Relaxed surfaces of AsAc6S5 (P4/mmm)

Miller indices refer to the conventional cell with roughly a = 4.4 Å, c = 18.5 Å. A slab's termination, or an adsorbate's site, needn't be the most stable one. Unless it was free, the lattice is the bulk crystal's, which may come from another functional.

A (001) slab with Ac5S5 beyond the crystal's formula (Ac11AsS10), relaxed in r2SCAN:
22
Lattice="4.3601 0 0 0 4.3601 0 0 0 46.4692" pbc="T T F"
S 2.18 2.18 7.795
Ac 0 0 8.084
Ac 2.18 2.18 10.931
S 0 0 10.991
Ac 0 0 13.993
S 2.18 2.18 14.005
S 0 0 17.028
Ac 2.18 2.18 17.062
Ac 0 0 20.09
S 2.18 2.18 20.128
As 0 0 23.235
Ac 2.18 2.18 23.235
S 2.18 2.18 26.342
Ac 0 0 26.379
S 0 0 29.441
Ac 2.18 2.18 29.408
Ac 0 0 32.476
S 2.18 2.18 32.464
S 0 0 35.478
Ac 2.18 2.18 35.538
Ac 0 0 38.385
S 2.18 2.18 38.674

A (001) slab with Ac3S3 beyond the crystal's formula (Ac9AsS8), relaxed in r2SCAN:
18
Lattice="4.3601 0 0 0 4.3601 0 0 0 40.3364" pbc="T T F"
S 0 0 7.773
Ac 2.18 2.18 8.065
Ac 0 0 10.912
S 2.18 2.18 10.967
S 0 0 13.983
Ac 2.18 2.18 13.963
S 2.18 2.18 17.033
Ac 0 0 17.053
As 0 0 20.168
Ac 2.18 2.18 20.168
Ac 0 0 23.283
S 2.18 2.18 23.304
S 0 0 26.354
Ac 2.18 2.18 26.373
Ac 0 0 29.424
S 2.18 2.18 29.369
Ac 2.18 2.18 32.272
S 0 0 32.564

A (001) slab with Ac3AsS2 beyond the crystal's formula (Ac9As2S7), relaxed in r2SCAN:
18
Lattice="4.3601 0 0 0 4.3601 0 0 0 40.5167" pbc="T T F"
S 2.18 2.18 7.836
Ac 0 0 8.044
As 0 0 11.03
Ac 2.18 2.18 11.048
Ac 0 0 14.135
S 2.18 2.18 14.173
S 0 0 17.202
Ac 2.18 2.18 17.238
Ac 0 0 20.258
S 2.18 2.18 20.258
S 0 0 23.315
Ac 2.18 2.18 23.279
S 2.18 2.18 26.344
Ac 0 0 26.382
As 0 0 29.487
Ac 2.18 2.18 29.469
Ac 0 0 32.473
S 2.18 2.18 32.681

A (001) slab with Ac5AsS4 beyond the crystal's formula (Ac11As2S9), relaxed in r2SCAN:
22
Lattice="4.3601 0 0 0 4.3601 0 0 0 46.6441" pbc="T T F"
S 0 0 7.773
Ac 2.18 2.18 8.073
Ac 0 0 10.933
S 2.18 2.18 11.004
As 0 0 14.105
Ac 2.18 2.18 14.066
Ac 0 0 17.232
S 2.18 2.18 17.194
S 0 0 20.287
Ac 2.18 2.18 20.271
Ac 0 0 23.322
S 2.18 2.18 23.322
S 0 0 26.357
Ac 2.18 2.18 26.373
Ac 0 0 29.412
S 2.18 2.18 29.45
As 0 0 32.539
Ac 2.18 2.18 32.578
S 2.18 2.18 35.64
Ac 0 0 35.711
Ac 2.18 2.18 38.571
S 0 0 38.871

A (001) slab with Ac7S5 beyond the crystal's formula (Ac13AsS10), relaxed in r2SCAN:
24
Lattice="4.3601 0 0 0 4.3601 0 0 0 52.7086" pbc="T T F"
Ac 2.18 2.18 8.201
Ac 0 0 10.904
S 2.18 2.18 11.127
S 0 0 14.035
Ac 2.18 2.18 14.081
Ac 0 0 17.138
S 2.18 2.18 17.115
S 0 0 20.173
Ac 2.18 2.18 20.15
Ac 0 0 23.229
S 2.18 2.18 23.227
As 0 0 26.354
Ac 2.18 2.18 26.354
Ac 0 0 29.48
S 2.18 2.18 29.481
S 0 0 32.536
Ac 2.18 2.18 32.558
Ac 0 0 35.57
S 2.18 2.18 35.594
Ac 2.18 2.18 38.627
S 0 0 38.673
S 2.18 2.18 41.581
Ac 0 0 41.805
Ac 2.18 2.18 44.507
